Relaxed structures from a DFT study of a free-standing 0.68 nm thick (110) film of Ir (Fm-3m); 5 atomic layers, with 9.5 O atoms/nm² adsorbed in an ordered layer on the top face

They can include metastable forms, forms that only their symmetry keeps from distorting, and reference structures, such as a clean host or a free molecule. Many lattices were held, and may come from another functional.

A film (5 Ir and 1 O atoms), relaxed in PBEsol:
6
Lattice="2.724 0 0 0 3.8524 0 0 0 20.4" pbc="T T F"
Ir 0.006 0.005 7.566
Ir 1.368 1.93 8.737
Ir 0.007 0.004 10.14
Ir 1.356 1.929 11.442
Ir 0.049 0.003 12.798
O 0.195 1.928 13.583

A film (5 Ir and 1 O atoms), relaxed in PBEsol:
6
Lattice="2.724 0 0 0 3.8524 0 0 0 20.4" pbc="T T F"
Ir 0.005 0.004 7.578
Ir 1.368 1.931 8.757
Ir 0.005 0.005 10.211
Ir 1.367 1.93 11.612
Ir 0.005 0.005 12.866
O 0.006 3.849 14.608

A film (5 Ir and 1 O atoms), relaxed in PBEsol:
6
Lattice="2.724 0 0 0 3.8524 0 0 0 20.4" pbc="T T F"
Ir 0.109 0.003 7.613
Ir 1.465 1.928 8.82
Ir 0.086 0.003 10.162
Ir 1.46 1.929 11.576
Ir 0.192 0.003 12.787
O 0.805 1.933 13.536

A film (5 Ir and 1 O atoms), relaxed in PBEsol:
6
Lattice="2.724 0 0 0 3.8524 0 0 0 20.4" pbc="T T F"
Ir 0.005 0.142 7.541
Ir 1.367 2.064 8.718
Ir 0.005 0.137 10.174
Ir 1.367 2.079 11.572
Ir 0.005 0.134 12.826
O 0.006 0.28 14.562

A film (5 Ir and 1 O atoms), relaxed in PBEsol:
6
Lattice="2.724 0 0 0 3.8524 0 0 0 20.4" pbc="T T F"
Ir 0.005 0.164 7.542
Ir 1.367 2.09 8.657
Ir 0.005 0.164 10.172
Ir 1.367 2.09 11.448
Ir 0.005 0.164 12.792
O 1.367 0.164 14.17

A film (5 Ir and 1 O atoms), relaxed in r2SCAN:
6
Lattice="2.724 0 0 0 3.8524 0 0 0 20.4" pbc="T T F"
Ir 0.005 0.164 7.518
Ir 1.367 2.09 8.619
Ir 0.005 0.164 10.178
Ir 1.367 2.09 11.454
Ir 0.005 0.164 12.815
O 1.367 0.164 14.199
